Relaxed surfaces of NiPt2Sb2Ga (P63/mmc)

Miller indices refer to the conventional cell with roughly a = 4.0 Å, c = 15.9 Å. A slab's termination, or an adsorbate's site, needn't be the most stable one. Unless it was free, the lattice is the bulk crystal's, which may come from another functional.

A (10-10) slab (6 Ga, 6 Ni, 12 Pt and 12 Sb atoms), relaxed in r2SCAN:
36
Lattice="3.9809 0 0 0 15.9435 0 0 0 23.4735" pbc="T T F"
Sb 0 9.271 7.21
Sb 0 14.645 7.21
Ga 0 3.986 7.741
Pt 1.99 2.615 8.39
Pt 1.99 5.357 8.39
Ni 1.99 8.035 8.365
Pt 1.99 10.626 8.42
Pt 1.99 13.289 8.42
Ni 1.99 15.881 8.365
Sb 0 1.137 9.343
Sb 0 6.835 9.343
Ga 0 11.958 9.45
Ga 1.99 3.986 10.623
Sb 1.99 9.261 10.645
Sb 1.99 14.654 10.645
Pt 0 2.642 11.645
Pt 0 5.33 11.645
Ni 0 0 11.737
Ni 0 7.972 11.737
Pt 0 10.614 11.829
Pt 0 13.301 11.829
Sb 1.99 1.29 12.828
Sb 1.99 6.682 12.828
Ga 1.99 11.958 12.85
Ga 0 3.986 14.024
Sb 0 9.109 14.131
Sb 0 14.806 14.131
Ni 1.99 0.063 15.109
Pt 1.99 2.654 15.053
Pt 1.99 5.317 15.053
Ni 1.99 7.909 15.109
Pt 1.99 10.586 15.083
Pt 1.99 13.329 15.083
Ga 0 11.958 15.733
Sb 0 1.299 16.263
Sb 0 6.673 16.263

A (10-10) slab with H added as an adsorbate (12 Ga, 1 H, 12 Ni, 24 Pt and 24 Sb atoms), relaxed in r2SCAN with the first 48 atoms held:
73
Lattice="7.9618 0 0 0 15.9435 0 0 0 23.4735" pbc="T T F"
Sb 0 9.271 5.96
Sb 3.981 9.271 5.96
Sb 0 14.645 5.96
Sb 3.981 14.645 5.96
Ga 0 3.986 6.491
Ga 3.981 3.986 6.491
Pt 1.99 2.615 7.14
Pt 5.971 2.615 7.14
Pt 1.99 5.357 7.14
Pt 5.971 5.357 7.14
Ni 1.99 8.035 7.115
Ni 5.971 8.035 7.115
Ni 1.99 15.881 7.115
Ni 5.971 15.881 7.115
Pt 1.99 10.626 7.17
Pt 5.971 10.626 7.17
Pt 1.99 13.289 7.17
Pt 5.971 13.289 7.17
Sb 0 1.137 8.093
Sb 3.981 1.137 8.093
Sb 0 6.835 8.093
Sb 3.981 6.835 8.093
Ga 0 11.958 8.2
Ga 3.981 11.958 8.2
Ga 1.99 3.986 9.373
Ga 5.971 3.986 9.373
Sb 1.99 9.261 9.395
Sb 5.971 9.261 9.395
Sb 1.99 14.654 9.395
Sb 5.971 14.654 9.395
Pt 0 2.642 10.395
Pt 3.981 2.642 10.395
Pt 0 5.33 10.395
Pt 3.981 5.33 10.395
Ni 0 0 10.487
Ni 3.981 0 10.487
Ni 0 7.972 10.487
Ni 3.981 7.972 10.487
Pt 0 10.614 10.579
Pt 3.981 10.614 10.579
Pt 0 13.301 10.579
Pt 3.981 13.301 10.579
Sb 1.99 1.29 11.578
Sb 5.971 1.29 11.578
Sb 1.99 6.682 11.578
Sb 5.971 6.682 11.578
Ga 1.99 11.958 11.6
Ga 5.971 11.958 11.6
Ga 3.986 3.986 12.759
Ga 7.95 3.986 12.757
Sb 0.005 9.114 12.879
Sb 3.971 9.114 12.879
Sb 0.005 14.802 12.879
Sb 3.971 14.801 12.879
Ni 5.969 0.04 13.848
Pt 5.969 2.651 13.816
Pt 5.969 5.321 13.816
Ni 5.969 7.932 13.848
Pt 1.989 10.585 13.846
Pt 5.97 10.588 13.835
Pt 1.989 13.33 13.846
Pt 5.97 13.328 13.835
Ni 1.988 0.07 13.872
Pt 1.986 2.634 13.861
Pt 1.986 5.337 13.861
Ni 1.988 7.902 13.872
Ga 3.98 11.958 14.479
Ga 7.959 11.958 14.48
Sb 4.012 1.23 15.035
Sb 7.924 1.23 15.036
H 1.98 3.986 14.991
Sb 4.012 6.742 15.035
Sb 7.924 6.741 15.036

A (10-10) slab with H added as an adsorbate (12 Ga, 1 H, 12 Ni, 24 Pt and 24 Sb atoms), relaxed in r2SCAN with the first 48 atoms held:
73
Lattice="7.9618 0 0 0 15.9435 0 0 0 23.4735" pbc="T T F"
Sb 0 9.271 5.96
Sb 3.981 9.271 5.96
Sb 0 14.645 5.96
Sb 3.981 14.645 5.96
Ga 0 3.986 6.491
Ga 3.981 3.986 6.491
Pt 1.99 2.615 7.14
Pt 5.971 2.615 7.14
Pt 1.99 5.357 7.14
Pt 5.971 5.357 7.14
Ni 1.99 8.035 7.115
Ni 5.971 8.035 7.115
Ni 1.99 15.881 7.115
Ni 5.971 15.881 7.115
Pt 1.99 10.626 7.17
Pt 5.971 10.626 7.17
Pt 1.99 13.289 7.17
Pt 5.971 13.289 7.17
Sb 0 1.137 8.093
Sb 3.981 1.137 8.093
Sb 0 6.835 8.093
Sb 3.981 6.835 8.093
Ga 0 11.958 8.2
Ga 3.981 11.958 8.2
Ga 1.99 3.986 9.373
Ga 5.971 3.986 9.373
Sb 1.99 9.261 9.395
Sb 5.971 9.261 9.395
Sb 1.99 14.654 9.395
Sb 5.971 14.654 9.395
Pt 0 2.642 10.395
Pt 3.981 2.642 10.395
Pt 0 5.33 10.395
Pt 3.981 5.33 10.395
Ni 0 0 10.487
Ni 3.981 0 10.487
Ni 0 7.972 10.487
Ni 3.981 7.972 10.487
Pt 0 10.614 10.579
Pt 3.981 10.614 10.579
Pt 0 13.301 10.579
Pt 3.981 13.301 10.579
Sb 1.99 1.29 11.578
Sb 5.971 1.29 11.578
Sb 1.99 6.682 11.578
Sb 5.971 6.682 11.578
Ga 1.99 11.958 11.6
Ga 5.971 11.958 11.6
Ga 0.009 3.99 12.78
Ga 3.97 3.99 12.78
Sb 0.003 9.122 12.885
Sb 3.976 9.122 12.885
Sb 3.98 14.814 12.859
Sb 7.96 14.814 12.857
Pt 1.989 2.63 13.814
Pt 5.971 2.673 13.795
Pt 1.989 5.311 13.81
Pt 5.971 5.327 13.808
Pt 1.99 10.632 13.809
Pt 5.971 10.594 13.846
Pt 5.971 13.342 13.822
Ni 5.971 0.072 13.865
Ni 1.99 7.914 13.859
Ni 5.971 7.919 13.862
Ni 1.989 0.033 14.013
Pt 1.989 13.368 14.039
Ga 3.991 11.971 14.515
Ga 7.95 11.971 14.516
Sb 4.008 1.314 15.042
Sb 7.934 1.313 15.042
Sb 3.981 6.695 15.017
Sb 7.96 6.696 15.018
H 1.982 14.724 15.11

A (10-10) slab (12 Ga, 12 Ni, 24 Pt and 24 Sb atoms), relaxed in r2SCAN with the first 48 atoms held:
72
Lattice="7.9618 0 0 0 15.9435 0 0 0 23.4735" pbc="T T F"
Sb 0 9.271 5.96
Sb 3.981 9.271 5.96
Sb 0 14.645 5.96
Sb 3.981 14.645 5.96
Ga 0 3.986 6.491
Ga 3.981 3.986 6.491
Pt 1.99 2.615 7.14
Pt 5.971 2.615 7.14
Pt 1.99 5.357 7.14
Pt 5.971 5.357 7.14
Ni 1.99 8.035 7.115
Ni 5.971 8.035 7.115
Ni 1.99 15.881 7.115
Ni 5.971 15.881 7.115
Pt 1.99 10.626 7.17
Pt 5.971 10.626 7.17
Pt 1.99 13.289 7.17
Pt 5.971 13.289 7.17
Sb 0 1.137 8.093
Sb 3.981 1.137 8.093
Sb 0 6.835 8.093
Sb 3.981 6.835 8.093
Ga 0 11.958 8.2
Ga 3.981 11.958 8.2
Ga 1.99 3.986 9.373
Ga 5.971 3.986 9.373
Sb 1.99 9.261 9.395
Sb 5.971 9.261 9.395
Sb 1.99 14.654 9.395
Sb 5.971 14.654 9.395
Pt 0 2.642 10.395
Pt 3.981 2.642 10.395
Pt 0 5.33 10.395
Pt 3.981 5.33 10.395
Ni 0 0 10.487
Ni 3.981 0 10.487
Ni 0 7.972 10.487
Ni 3.981 7.972 10.487
Pt 0 10.614 10.579
Pt 3.981 10.614 10.579
Pt 0 13.301 10.579
Pt 3.981 13.301 10.579
Sb 1.99 1.29 11.578
Sb 5.971 1.29 11.578
Sb 1.99 6.682 11.578
Sb 5.971 6.682 11.578
Ga 1.99 11.958 11.6
Ga 5.971 11.958 11.6
Ga 3.979 3.986 12.771
Ga 7.961 3.986 12.771
Sb 3.979 9.108 12.883
Sb 7.961 9.108 12.883
Sb 3.979 14.807 12.883
Sb 7.961 14.807 12.883
Pt 1.989 2.657 13.808
Pt 5.97 2.658 13.807
Pt 1.989 5.314 13.808
Pt 5.97 5.314 13.807
Pt 1.989 10.585 13.841
Pt 5.97 10.585 13.84
Pt 1.989 13.33 13.841
Pt 5.97 13.33 13.84
Ni 1.989 0.063 13.863
Ni 5.97 0.064 13.861
Ni 1.989 7.908 13.863
Ni 5.97 7.908 13.861
Ga 3.98 11.958 14.478
Ga 7.96 11.958 14.478
Sb 3.98 1.295 15.021
Sb 7.96 1.295 15.021
Sb 3.98 6.677 15.021
Sb 7.96 6.677 15.021

A (10-10) slab with S added as an adsorbate (12 Ga, 12 Ni, 24 Pt, 1 S and 24 Sb atoms), relaxed in r2SCAN with the first 48 atoms held:
73
Lattice="7.9618 0 0 0 15.9435 0 0 0 23.4735" pbc="T T F"
Sb 0 9.271 5.96
Sb 3.981 9.271 5.96
Sb 0 14.645 5.96
Sb 3.981 14.645 5.96
Ga 0 3.986 6.491
Ga 3.981 3.986 6.491
Pt 1.99 2.615 7.14
Pt 5.971 2.615 7.14
Pt 1.99 5.357 7.14
Pt 5.971 5.357 7.14
Ni 1.99 8.035 7.115
Ni 5.971 8.035 7.115
Ni 1.99 15.881 7.115
Ni 5.971 15.881 7.115
Pt 1.99 10.626 7.17
Pt 5.971 10.626 7.17
Pt 1.99 13.289 7.17
Pt 5.971 13.289 7.17
Sb 0 1.137 8.093
Sb 3.981 1.137 8.093
Sb 0 6.835 8.093
Sb 3.981 6.835 8.093
Ga 0 11.958 8.2
Ga 3.981 11.958 8.2
Ga 1.99 3.986 9.373
Ga 5.971 3.986 9.373
Sb 1.99 9.261 9.395
Sb 5.971 9.261 9.395
Sb 1.99 14.654 9.395
Sb 5.971 14.654 9.395
Pt 0 2.642 10.395
Pt 3.981 2.642 10.395
Pt 0 5.33 10.395
Pt 3.981 5.33 10.395
Ni 0 0 10.487
Ni 3.981 0 10.487
Ni 0 7.972 10.487
Ni 3.981 7.972 10.487
Pt 0 10.614 10.579
Pt 3.981 10.614 10.579
Pt 0 13.301 10.579
Pt 3.981 13.301 10.579
Sb 1.99 1.29 11.578
Sb 5.971 1.29 11.578
Sb 1.99 6.682 11.578
Sb 5.971 6.682 11.578
Ga 1.99 11.958 11.6
Ga 5.971 11.958 11.6
Ga 0 3.976 12.657
Ga 3.981 4.119 12.746
Sb 0 14.74 12.791
Sb 0 9.118 12.88
Sb 3.981 9.118 12.876
Sb 3.98 14.878 12.924
Pt 2.114 2.672 13.824
Pt 5.847 2.672 13.824
Pt 1.901 5.338 13.817
Pt 6.06 5.338 13.817
Pt 1.986 10.588 13.846
Pt 5.975 10.588 13.846
Pt 2.006 13.331 13.82
Pt 5.955 13.331 13.82
Ni 2.009 7.923 13.86
Ni 5.952 7.923 13.86
Ni 1.841 0.073 14.024
Ni 6.119 0.073 14.023
Ga 0 11.975 14.473
Ga 3.981 11.955 14.469
Sb 3.98 1.209 15.046
Sb 3.981 6.617 14.991
Sb 0 6.835 15.063
S 7.96 0.29 15.32
Sb -0.001 2.755 15.432

A (10-10) slab with S added as an adsorbate (12 Ga, 12 Ni, 24 Pt, 1 S and 24 Sb atoms), relaxed in r2SCAN with the first 48 atoms held:
73
Lattice="7.9618 0 0 0 15.9435 0 0 0 23.4735" pbc="T T F"
Sb 0 9.271 5.96
Sb 3.981 9.271 5.96
Sb 0 14.645 5.96
Sb 3.981 14.645 5.96
Ga 0 3.986 6.491
Ga 3.981 3.986 6.491
Pt 1.99 2.615 7.14
Pt 5.971 2.615 7.14
Pt 1.99 5.357 7.14
Pt 5.971 5.357 7.14
Ni 1.99 8.035 7.115
Ni 5.971 8.035 7.115
Ni 1.99 15.881 7.115
Ni 5.971 15.881 7.115
Pt 1.99 10.626 7.17
Pt 5.971 10.626 7.17
Pt 1.99 13.289 7.17
Pt 5.971 13.289 7.17
Sb 0 1.137 8.093
Sb 3.981 1.137 8.093
Sb 0 6.835 8.093
Sb 3.981 6.835 8.093
Ga 0 11.958 8.2
Ga 3.981 11.958 8.2
Ga 1.99 3.986 9.373
Ga 5.971 3.986 9.373
Sb 1.99 9.261 9.395
Sb 5.971 9.261 9.395
Sb 1.99 14.654 9.395
Sb 5.971 14.654 9.395
Pt 0 2.642 10.395
Pt 3.981 2.642 10.395
Pt 0 5.33 10.395
Pt 3.981 5.33 10.395
Ni 0 0 10.487
Ni 3.981 0 10.487
Ni 0 7.972 10.487
Ni 3.981 7.972 10.487
Pt 0 10.614 10.579
Pt 3.981 10.614 10.579
Pt 0 13.301 10.579
Pt 3.981 13.301 10.579
Sb 1.99 1.29 11.578
Sb 5.971 1.29 11.578
Sb 1.99 6.682 11.578
Sb 5.971 6.682 11.578
Ga 1.99 11.958 11.6
Ga 5.971 11.958 11.6
Ga 0.024 3.932 12.764
Ga 3.949 3.989 12.765
Sb 0.008 9.14 12.846
Sb 3.993 9.145 12.866
Sb 0 14.785 12.883
Sb 3.973 14.799 12.878
Pt 2.015 2.638 13.824
Pt 5.95 2.645 13.81
Pt 1.955 5.302 13.829
Pt 5.974 5.279 13.757
Pt 5.976 10.581 13.837
Pt 1.999 13.263 13.783
Pt 5.946 13.326 13.849
Ni 1.981 0.048 13.851
Ni 5.977 0.054 13.858
Ni 2.051 7.906 13.857
Ni 5.988 7.895 13.879
Pt 1.928 10.535 14.292
Ga 3.973 11.919 14.524
Ga 7.935 11.996 14.538
Sb 3.986 1.235 15.033
Sb 7.957 1.289 15.016
Sb 4.034 6.591 15.023
Sb 0.021 6.786 15.109
S 1.683 8.792 15.881

A (10-10) slab with S added as an adsorbate (12 Ga, 12 Ni, 24 Pt, 1 S and 24 Sb atoms), relaxed in r2SCAN with the first 48 atoms held:
73
Lattice="7.9618 0 0 0 15.9435 0 0 0 23.4735" pbc="T T F"
Sb 0 9.271 5.96
Sb 3.981 9.271 5.96
Sb 0 14.645 5.96
Sb 3.981 14.645 5.96
Ga 0 3.986 6.491
Ga 3.981 3.986 6.491
Pt 1.99 2.615 7.14
Pt 5.971 2.615 7.14
Pt 1.99 5.357 7.14
Pt 5.971 5.357 7.14
Ni 1.99 8.035 7.115
Ni 5.971 8.035 7.115
Ni 1.99 15.881 7.115
Ni 5.971 15.881 7.115
Pt 1.99 10.626 7.17
Pt 5.971 10.626 7.17
Pt 1.99 13.289 7.17
Pt 5.971 13.289 7.17
Sb 0 1.137 8.093
Sb 3.981 1.137 8.093
Sb 0 6.835 8.093
Sb 3.981 6.835 8.093
Ga 0 11.958 8.2
Ga 3.981 11.958 8.2
Ga 1.99 3.986 9.373
Ga 5.971 3.986 9.373
Sb 1.99 9.261 9.395
Sb 5.971 9.261 9.395
Sb 1.99 14.654 9.395
Sb 5.971 14.654 9.395
Pt 0 2.642 10.395
Pt 3.981 2.642 10.395
Pt 0 5.33 10.395
Pt 3.981 5.33 10.395
Ni 0 0 10.487
Ni 3.981 0 10.487
Ni 0 7.972 10.487
Ni 3.981 7.972 10.487
Pt 0 10.614 10.579
Pt 3.981 10.614 10.579
Pt 0 13.301 10.579
Pt 3.981 13.301 10.579
Sb 1.99 1.29 11.578
Sb 5.971 1.29 11.578
Sb 1.99 6.682 11.578
Sb 5.971 6.682 11.578
Ga 1.99 11.958 11.6
Ga 5.971 11.958 11.6
Ga 0.026 4.011 12.762
Ga 3.955 4.011 12.762
Sb 0.003 9.122 12.881
Sb 3.978 9.122 12.881
Sb 0.002 14.764 12.86
Sb 3.979 14.764 12.86
Ni 1.99 0.074 13.83
Pt 1.99 2.678 13.829
Pt 5.971 2.681 13.769
Pt 1.99 5.336 13.824
Pt 5.971 5.318 13.808
Pt 5.971 10.587 13.849
Pt 1.99 10.654 13.777
Pt 5.971 13.334 13.846
Ni 5.971 0.068 13.884
Ni 1.99 7.924 13.851
Ni 5.971 7.913 13.856
Pt 1.99 13.379 14.336
Ga 3.99 11.957 14.534
Ga 7.953 11.957 14.534
Sb 3.987 6.711 15.023
Sb 7.956 6.711 15.023
Sb 3.994 1.281 15.06
Sb 7.949 1.281 15.06
S 1.99 15.146 15.88

A (10-10) slab (12 Ga, 12 Ni, 24 Pt and 24 Sb atoms), relaxed in r2SCAN with the first 48 atoms held:
72
Lattice="7.9618 0 0 0 15.9435 0 0 0 23.4735" pbc="T T F"
Sb 0 9.271 5.96
Sb 3.981 9.271 5.96
Sb 0 14.645 5.96
Sb 3.981 14.645 5.96
Ga 0 3.986 6.491
Ga 3.981 3.986 6.491
Pt 1.99 2.615 7.14
Pt 5.971 2.615 7.14
Pt 1.99 5.357 7.14
Pt 5.971 5.357 7.14
Ni 1.99 8.035 7.115
Ni 5.971 8.035 7.115
Ni 1.99 15.881 7.115
Ni 5.971 15.881 7.115
Pt 1.99 10.626 7.17
Pt 5.971 10.626 7.17
Pt 1.99 13.289 7.17
Pt 5.971 13.289 7.17
Sb 0 1.137 8.093
Sb 3.981 1.137 8.093
Sb 0 6.835 8.093
Sb 3.981 6.835 8.093
Ga 0 11.958 8.2
Ga 3.981 11.958 8.2
Ga 1.99 3.986 9.373
Ga 5.971 3.986 9.373
Sb 1.99 9.261 9.395
Sb 5.971 9.261 9.395
Sb 1.99 14.654 9.395
Sb 5.971 14.654 9.395
Pt 0 2.642 10.395
Pt 3.981 2.642 10.395
Pt 0 5.33 10.395
Pt 3.981 5.33 10.395
Ni 0 0 10.487
Ni 3.981 0 10.487
Ni 0 7.972 10.487
Ni 3.981 7.972 10.487
Pt 0 10.614 10.579
Pt 3.981 10.614 10.579
Pt 0 13.301 10.579
Pt 3.981 13.301 10.579
Sb 1.99 1.29 11.578
Sb 5.971 1.29 11.578
Sb 1.99 6.682 11.578
Sb 5.971 6.682 11.578
Ga 1.99 11.958 11.6
Ga 5.971 11.958 11.6
Ga 0 3.942 12.549
Ga 3.981 4.106 12.849
Sb 0 9.146 12.873
Sb 3.981 9.127 12.857
Sb 3.98 14.753 12.852
Sb 0 14.916 12.931
Ni 2.086 0.076 13.807
Ni 5.874 0.076 13.807
Pt 2.041 2.681 13.804
Pt 5.92 2.681 13.804
Ni 2.02 7.943 13.846
Ni 5.941 7.943 13.846
Pt 2.006 10.601 13.847
Pt 5.955 10.601 13.847
Pt 1.962 13.343 13.819
Pt 5.999 13.343 13.819
Pt 1.799 5.378 13.917
Pt 6.162 5.378 13.917
Ga 0 11.94 14.47
Ga 3.981 12.007 14.486
Sb 3.98 1.304 15.008
Sb 3.981 6.607 14.953
Sb 0 7.046 15.19
Sb -0.001 3.715 15.317
